Relaxed point defects in Lu2Ir3Al9 (Cmcm)

Each is one defect in a periodic cell, named by the atoms that it adds and removes. Nearby atoms may have rearranged, and its site needn't be the most stable one. Unless it was free, the lattice is the bulk crystal's, which may come from another functional.

One Lu vacancy (Al54Ir18Lu11), relaxed in r2SCAN:
83
Lattice="0 0 -9.3419 6.4555 11.2831 0 25.822 22.5661 0" pbc="T T T"
Ir 6.46 11.279 -9.336
Ir 17.143 15.043 -9.338
Ir 15.131 18.804 -9.34
Ir 21.606 22.57 -9.335
Ir 30.042 30.085 -9.335
Al 25.822 27.589 -8.855
Al 6.448 8.768 -8.849
Al 12.896 12.58 -8.765
Al 4.279 4.951 -8.588
Al 8.686 12.559 -8.588
Al 15.075 16.313 -8.63
Al 17.199 20.07 -8.632
Al 21.521 20.081 -8.633
Al 23.684 23.832 -8.637
Al 5.095 7.046 -7.006
Al 7.789 7.079 -7.006
Lu 8.506 10.003 -7.006
Al 11.436 10.988 -7.006
Lu 15.071 13.792 -7.006
Al 12.881 15.866 -7.006
Lu 17.285 17.555 -7.006
Al 19.349 19.803 -7.006
Lu 23.743 21.312 -7.006
Al 20.684 22.17 -7.006
Al 25.871 23.559 -7.006
Al 24.514 25.917 -7.006
Al 27.296 25.944 -7.006
Lu 27.891 28.873 -7.006
Al 4.279 4.951 -5.425
Al 8.686 12.559 -5.425
Al 15.075 16.313 -5.383
Al 17.199 20.07 -5.381
Al 21.521 20.081 -5.38
Al 23.684 23.832 -5.376
Al 6.448 8.768 -5.164
Al 12.896 12.58 -5.248
Al 25.822 27.589 -5.157
Ir 6.46 11.279 -4.677
Ir 17.143 15.043 -4.675
Ir 15.131 18.804 -4.673
Ir 19.364 18.814 -4.672
Ir 21.606 22.57 -4.678
Ir 30.042 30.085 -4.678
Ir 2.208 3.766 -4.633
Ir 10.687 11.251 -4.637
Ir 12.949 15.062 -4.634
Al 6.432 6.267 -4.208
Al 19.374 21.335 -4.211
Al 25.836 25.057 -4.204
Al 10.775 13.774 -4.145
Al 8.603 10.02 -3.972
Al 15.074 13.768 -3.972
Al 17.199 17.544 -3.969
Al 23.664 21.294 -3.965
Al 27.989 28.826 -3.971
Lu 4.361 4.956 -2.335
Al 5.085 7.918 -2.335
Al 7.802 7.939 -2.335
Al 6.459 10.325 -2.335
Al 11.571 11.737 -2.335
Lu 8.593 12.568 -2.335
Al 12.884 14.046 -2.335
Lu 14.97 16.293 -2.335
Al 19.359 17.846 -2.335
Lu 17.29 20.076 -2.335
Lu 21.438 20.06 -2.335
Al 20.727 22.982 -2.335
Lu 23.742 23.818 -2.335
Al 24.453 26.747 -2.335
Al 27.151 26.755 -2.335
Al 8.603 10.02 -0.699
Al 15.074 13.768 -0.699
Al 17.199 17.544 -0.702
Al 23.664 21.294 -0.705
Al 27.989 28.826 -0.7
Al 6.432 6.267 -0.463
Al 10.775 13.774 -0.526
Al 19.374 21.335 -0.46
Al 25.836 25.057 -0.467
Ir 2.208 3.766 -0.038
Ir 10.687 11.251 -0.034
Ir 12.949 15.062 -0.037
Ir 19.364 18.814 0.001

One Ir vacancy (Al54Ir17Lu12), relaxed in r2SCAN:
83
Lattice="0 0 -9.3419 6.4555 11.2831 0 25.822 22.5661 0" pbc="T T T"
Ir 2.238 3.739 -9.337
Ir 12.9 15.044 -9.336
Ir 17.143 15.035 -9.337
Al 6.463 8.783 -8.857
Al 25.826 27.579 -8.87
Al 12.91 12.548 -8.828
Al 23.671 23.814 -8.66
Al 4.292 5.041 -8.645
Al 8.676 12.533 -8.609
Al 15.074 16.309 -8.65
Al 17.206 20.055 -8.613
Al 21.527 20.069 -8.644
Al 11.448 10.927 -7.081
Al 5.103 7.118 -7.008
Al 7.817 7.099 -7.01
Lu 8.492 10.002 -6.987
Lu 15.021 13.798 -6.992
Lu 10.843 13.86 -6.979
Al 12.919 16.023 -7.002
Lu 17.289 17.522 -6.995
Al 19.36 19.786 -7.017
Lu 23.738 21.314 -7.008
Al 20.69 22.148 -7.011
Al 25.813 23.535 -7.005
Al 24.468 25.898 -7.008
Al 27.17 25.924 -7.001
Lu 27.902 28.838 -7.013
Al 4.289 5.046 -5.372
Al 8.631 12.545 -5.384
Al 15.067 16.31 -5.357
Al 17.196 20.082 -5.38
Al 21.528 20.067 -5.388
Al 23.663 23.818 -5.359
Al 6.451 8.777 -5.165
Al 25.826 27.578 -5.156
Al 12.899 12.543 -5.117
Ir 2.232 3.756 -4.668
Ir 6.473 11.283 -4.671
Ir 10.694 11.283 -4.671
Ir 12.901 15.044 -4.66
Ir 17.139 15.037 -4.677
Ir 15.143 18.81 -4.674
Ir 19.356 18.805 -4.681
Ir 21.575 22.566 -4.671
Ir 30.05 30.095 -4.665
Al 6.459 6.271 -4.186
Al 19.355 21.307 -4.224
Al 25.818 25.072 -4.176
Al 8.631 10.021 -3.958
Al 10.741 13.767 -3.961
Al 15.073 13.782 -3.954
Al 17.2 17.52 -3.97
Al 23.663 21.314 -3.983
Al 27.978 28.823 -3.985
Lu 8.492 12.564 -2.355
Lu 17.299 19.989 -2.363
Lu 21.476 20.051 -2.35
Lu 4.378 5.045 -2.347
Al 7.803 7.925 -2.341
Al 5.102 7.952 -2.334
Al 6.447 10.314 -2.337
Al 11.448 11.639 -2.261
Al 12.905 14.063 -2.325
Lu 14.991 16.294 -2.328
Al 19.374 17.826 -2.34
Al 20.69 22.984 -2.331
Lu 23.738 23.818 -2.334
Al 24.469 26.732 -2.334
Al 27.184 26.75 -2.332
Al 8.676 10.033 -0.733
Al 10.75 13.794 -0.729
Al 15.071 13.781 -0.698
Al 17.203 17.525 -0.697
Al 23.671 21.318 -0.682
Al 27.985 28.824 -0.692
Al 6.46 6.27 -0.472
Al 19.365 21.302 -0.514
Al 25.829 25.066 -0.485
Ir 6.528 11.283 0
Ir 15.149 18.827 -0.005
Ir 19.355 18.805 -0.006
Ir 21.577 22.566 0
Ir 30.054 30.097 -0.005

One Al vacancy (Al53Ir18Lu12), relaxed in r2SCAN:
83
Lattice="0 0 -9.3419 6.4555 11.2831 0 25.822 22.5661 0" pbc="T T T"
Ir 19.367 18.809 -9.337
Al 6.456 8.77 -8.909
Al 12.911 12.537 -8.85
Al 25.822 27.579 -8.821
Al 4.293 5.014 -8.637
Al 8.543 12.53 -8.585
Al 15.074 16.297 -8.637
Al 17.185 20.093 -8.639
Al 21.548 20.093 -8.639
Al 23.734 23.813 -8.585
Al 5.113 7.108 -7.006
Al 7.798 7.108 -7.006
Lu 8.402 10.057 -7.006
Al 11.54 10.866 -7.006
Lu 10.839 13.759 -7.006
Lu 14.983 13.759 -7.006
Al 12.911 16.005 -7.006
Lu 17.266 17.616 -7.006
Al 19.367 19.795 -7.006
Lu 23.875 21.34 -7.006
Al 20.738 22.149 -7.006
Al 24.321 26.001 -7.006
Al 27.323 26.001 -7.006
Lu 27.922 28.899 -7.006
Al 4.293 5.014 -5.376
Al 8.543 12.53 -5.428
Al 15.074 16.297 -5.376
Al 17.185 20.093 -5.374
Al 21.548 20.093 -5.374
Al 23.734 23.813 -5.428
Al 12.911 12.537 -5.162
Al 25.822 27.579 -5.192
Al 6.456 8.77 -5.103
Ir 2.217 3.761 -4.667
Ir 10.678 11.293 -4.67
Ir 12.911 15.036 -4.671
Ir 17.149 15.044 -4.667
Ir 15.144 18.789 -4.672
Ir 19.367 18.809 -4.675
Ir 21.599 22.576 -4.67
Ir 30.044 30.072 -4.672
Ir 6.456 11.27 -4.612
Al 6.456 6.252 -4.169
Al 19.367 21.313 -4.191
Al 25.822 25.045 -4.176
Al 8.621 10.018 -3.975
Al 10.739 13.772 -3.983
Al 15.083 13.772 -3.983
Al 17.213 17.537 -3.972
Al 23.656 21.301 -3.975
Al 27.976 28.821 -3.972
Lu 4.369 5.004 -2.335
Al 5.097 7.93 -2.335
Al 7.814 7.93 -2.335
Al 6.456 10.315 -2.335
Al 11.555 11.696 -2.335
Lu 8.556 12.538 -2.335
Al 12.911 14.067 -2.335
Lu 14.997 16.287 -2.335
Al 19.367 17.834 -2.335
Lu 17.298 20.051 -2.335
Lu 21.435 20.051 -2.335
Al 20.723 22.979 -2.335
Lu 23.722 23.821 -2.335
Al 24.477 26.746 -2.335
Al 27.167 26.746 -2.335
Al 8.621 10.018 -0.696
Al 10.739 13.772 -0.687
Al 15.083 13.772 -0.687
Al 17.213 17.537 -0.699
Al 23.656 21.301 -0.696
Al 27.976 28.821 -0.699
Al 6.456 6.252 -0.502
Al 19.367 21.313 -0.48
Al 25.822 25.045 -0.495
Ir 6.456 11.27 -0.059
Ir 2.217 3.761 -0.004
Ir 10.678 11.293 -0.001
Ir 12.911 15.036 0
Ir 17.149 15.044 -0.004
Ir 15.144 18.789 0.001
Ir 21.599 22.576 -0.001
Ir 30.044 30.072 0.001
